Relaxed structures from a DFT study of interstitial O in Ga2O3 (C2/m)

They can include metastable forms, forms that only their symmetry keeps from distorting, and reference structures, such as a clean host or a free molecule. Many lattices were held, and may come from another functional. Learned potentials proposed many of the starting structures, and made any amorphous part.

A supercell with the defect (68 Ga and 103 O atoms, charge +1, net moment 1 μB), relaxed in HSE06:
171
Lattice="-3.3507 -4.5598 -11.2842 -1.3888 -12.1593 5.641 -10.8679 6.0797 -5.6454" pbc="T T T"
Ga -13.521 1.517 -15.266
O -13.054 -4.567 -13.5
O -13.076 -1.502 -13.517
O -13.058 1.535 -13.495
Ga -10.144 -3.032 -13.008
Ga -10.169 -0.014 -12.955
O -9.174 -1.523 -12.672
O -9.213 -4.564 -12.634
Ga -13.437 -3.013 -12.387
Ga -13.434 -6.069 -12.332
Ga -13.406 0.015 -12.348
O -11.512 -2.984 -11.738
O -11.513 0.02 -11.661
O -11.513 -6.071 -11.563
O -5.401 -4.564 -11.633
O -13.59 -4.517 -10.97
O -13.544 -7.585 -10.891
O -7.459 -6.08 -10.919
O -7.456 -3.048 -10.919
O -13.569 -1.498 -10.948
Ga -11.625 -7.752 -10.373
Ga -11.64 -4.377 -10.445
Ga -11.68 -1.433 -10.251
Ga -11.675 -10.706 -10.235
Ga -5.561 -6.078 -10.234
Ga -5.565 -3.045 -10.231
Ga -11.675 1.553 -10.247
O -9.776 -7.612 -9.891
O -3.646 -6.075 -9.921
O -9.808 -4.562 -9.89
O -9.765 -1.5 -9.94
O -9.765 1.539 -9.929
Ga -8.769 -9.141 -9.624
Ga -8.788 -6.079 -9.622
Ga -8.797 -3.028 -9.627
Ga -8.776 0.017 -9.635
O -12.033 -12.197 -9.081
O -11.989 -9.177 -9.102
O -5.904 -7.598 -9.086
O -5.905 -4.561 -9.074
O -11.994 -2.955 -9.14
O -5.893 -1.522 -9.082
O -12.027 0.047 -9.083
O -12.026 3.048 -9.067
O -12.337 -5.349 -8.841
O -12.021 -6.612 -8.698
O -8.305 -12.174 -7.856
O -8.284 -9.149 -7.86
O -8.331 -3.038 -7.857
O -8.332 -0.004 -7.859
O -8.334 -6.091 -7.85
Ga -11.584 -3.066 -7.352
Ga -5.446 -13.677 -7.302
Ga -5.453 -10.64 -7.322
Ga -11.568 -9.159 -7.318
Ga -5.428 -7.589 -7.321
Ga -5.429 -4.555 -7.308
Ga -5.455 -1.526 -7.304
Ga -11.561 -0.008 -7.312
Ga -11.565 3.034 -7.292
O -4.459 -12.158 -7.021
O -10.564 -10.662 -7.028
O -4.463 -9.119 -7.043
O -4.445 -6.072 -7.022
O -10.544 -4.569 -7.009
O -4.452 -3.035 -7.012
O -10.593 -1.543 -7.033
O -10.578 1.515 -7.018
O -10.579 4.559 -7.019
O -10.488 -7.706 -6.938
Ga -11.366 -6.152 -6.805
Ga -8.66 -13.686 -6.694
Ga -8.653 -10.659 -6.692
Ga -8.588 -7.639 -6.699
Ga -8.625 -4.553 -6.694
Ga -2.541 -3.03 -6.684
Ga -8.686 -1.521 -6.696
Ga -8.668 1.518 -6.712
O -6.78 -13.693 -6.006
O -6.768 -10.648 -6.007
O -12.901 -9.099 -6.015
O -6.757 -7.591 -6.011
O -6.771 -4.564 -6.012
O -6.791 -1.528 -6.004
O -6.786 1.517 -6.022
O -12.929 -6.082 -5.921
O -8.824 -12.162 -5.287
O -8.802 -9.136 -5.274
O -8.84 -6.082 -5.284
O -2.699 -4.541 -5.283
O -8.832 -3.044 -5.278
O -2.715 -1.515 -5.264
O -8.84 -0.01 -5.294
O -8.837 3.038 -5.298
Ga -6.94 -12.165 -4.6
Ga -6.94 -9.129 -4.584
Ga -6.93 -6.083 -4.605
Ga -6.951 -3.037 -4.596
Ga -6.956 -0.015 -4.613
Ga -6.939 3.019 -4.619
Ga -13.11 -7.589 -4.535
O -5.034 -15.206 -4.276
O -5.023 -12.163 -4.294
O -5.033 -9.098 -4.291
O -11.161 -7.564 -4.287
O -5.026 -6.072 -4.275
O -11.153 -4.579 -4.276
O -5.045 -3.043 -4.264
O -11.158 -1.529 -4.276
O -5.051 -0.005 -4.26
O -11.16 1.515 -4.275
Ga -4.061 -13.689 -3.975
Ga -4.069 -10.623 -4.008
Ga -10.168 -9.098 -4.004
Ga -4.031 -7.588 -3.994
Ga -4.037 -4.553 -3.987
Ga -10.171 -3.046 -3.98
Ga -4.064 -1.522 -3.973
Ga -10.172 -0.007 -3.991
Ga -10.177 3.042 -4.006
Ga -10.129 -6.075 -3.934
O -7.298 -4.567 -3.454
O -7.297 1.509 -3.469
O -7.267 -10.648 -3.438
O -7.29 -7.595 -3.444
O -7.302 -1.524 -3.424
O -3.608 -13.663 -2.199
O -3.679 -10.639 -2.212
O -9.72 -9.113 -2.225
O -3.576 -7.603 -2.219
O -9.696 -6.087 -2.18
O -3.599 -4.554 -2.209
O -9.719 -3.037 -2.192
O -3.607 -1.524 -2.199
O -3.6 1.507 -2.204
Ga -6.825 -10.639 -1.664
Ga -6.831 -7.601 -1.671
Ga -6.799 -4.576 -1.702
Ga -6.84 -1.523 -1.656
O -5.864 -12.168 -1.355
O -5.849 -9.115 -1.369
O -5.831 -6.091 -1.383
O -11.968 -4.556 -1.371
O -5.861 -3.042 -1.352
Ga -3.936 -9.115 -1.052
Ga -3.919 -6.084 -1.061
Ga -10.073 -4.572 -1.051
Ga -3.966 -12.155 -1.039
Ga -10.062 -7.616 -1.042
Ga -3.933 -3.043 -1.045
Ga -3.936 -0.005 -1.042
O -2.037 -9.151 -0.386
O -8.166 -7.61 -0.365
O -2.036 -6.084 -0.374
O -8.156 -4.592 -0.41
O -2.043 -3.039 -0.362
O -4.101 -10.649 0.368
O -4.083 -7.612 0.351
O -10.217 -6.079 0.363
O -4.094 -4.562 0.354
Ga -2.195 -7.6 1.028
Ga -2.203 -4.561 1.042
Ga -2.229 -10.632 1.089
O -6.42 -9.128 1.37
O -6.409 -6.099 1.359
Ga -5.442 -10.651 1.662
Ga -5.417 -7.617 1.656
O -2.543 -9.111 2.205
O -2.545 -6.085 2.188
O -2.572 -12.147 2.251
Ga -2.093 -12.159 4.013
